Relaxed point defects in MgIr2O6 (P42/mnm)

Each is one defect in a periodic cell, named by the atoms that it adds and removes. Nearby atoms may have rearranged, and its site needn't be the most stable one. Unless it was free, the lattice is the bulk crystal's, which may come from another functional.

One O vacancy (Ir20Mg10O59), relaxed in r2SCAN:
89
Lattice="9.0388 4.5194 0 -4.5194 9.0388 0 -4.5194 -9.0388 9.2889" pbc="T T T"
Mg 4.521 4.516 -0.001
O 1.415 5.936 -0.001
Mg 4.518 9.037 0.002
O 1.409 10.441 0
O 3.086 12.116 0
O -0.85 0.93 1.549
O -3.588 8.19 1.548
O 3.595 0.89 1.554
Ir 6.771 2.245 1.566
Ir -2.261 2.263 1.56
Ir 2.266 2.264 1.56
O 0.891 3.591 1.551
O 5.41 3.609 1.563
O -0.91 5.409 1.57
O 3.62 5.414 1.562
Ir -2.257 6.78 1.558
Ir 2.259 6.777 1.561
O 0.896 8.133 1.575
O 5.415 8.136 1.576
O 3.613 9.929 1.577
O -1.353 -1.351 3.052
Ir 0.009 0.009 3.079
O -3.15 1.346 3.073
O 1.367 1.365 3.073
O 5.869 1.357 3.071
O -1.365 3.153 3.071
O 3.178 3.178 3.102
Ir -4.519 4.519 3.087
Ir -0.008 4.506 3.071
Ir 4.521 4.518 3.069
O -3.172 5.889 3.06
O 1.357 5.866 3.057
O -1.363 7.673 3.069
O 3.165 7.677 3.069
Ir -0.01 9.031 3.076
O -0.836 -3.668 4.642
Mg -2.259 -2.26 4.639
O -3.666 -0.834 4.648
O 0.842 -0.842 4.644
O -0.841 0.841 4.646
O 3.675 0.838 4.646
O -3.665 3.681 4.642
O 0.838 3.672 4.639
O -0.836 5.36 4.634
O 3.678 5.368 4.644
Mg -2.264 6.772 4.641
Mg 2.249 6.768 4.627
O 0.839 8.195 4.64
Mg 2.248 2.248 4.653
Mg -2.257 2.259 4.651
Ir 0.001 -4.523 6.22
O -3.16 -3.17 6.22
O 1.37 -3.176 6.215
O -1.357 -1.367 6.217
O 3.154 -1.364 6.215
Ir -4.527 -0.005 6.204
Ir -0.004 -0.005 6.208
Ir 4.513 -0.01 6.209
O -3.167 1.358 6.221
O 1.343 1.367 6.226
O -5.865 3.18 6.181
O -1.351 3.168 6.236
O 3.159 3.156 6.213
Ir 0.01 4.529 6.203
O 1.366 5.887 6.208
O -3.629 -5.445 7.729
O -5.428 -3.628 7.711
O -0.9 -3.625 7.725
O 3.671 -3.588 7.735
Ir -2.262 -2.263 7.722
Ir 2.26 -2.257 7.726
O -3.623 -0.907 7.707
O 0.894 -0.906 7.716
O -5.444 0.891 7.725
O -0.908 0.888 7.717
Ir -2.267 2.246 7.724
Ir -6.773 2.265 7.72
Ir 2.262 2.26 7.725
O -3.628 3.608 7.726
O 0.932 3.672 7.735
O -1.434 -5.954 9.285
O -5.943 -5.926 9.288
Mg -4.529 -4.51 9.285
O 1.43 -3.11 9.288
O -5.926 -1.426 9.286
O -1.422 -1.419 9.286
Mg -4.513 -0.016 9.284
O 1.408 1.431 9.284
Mg -0.067 4.454 9.286
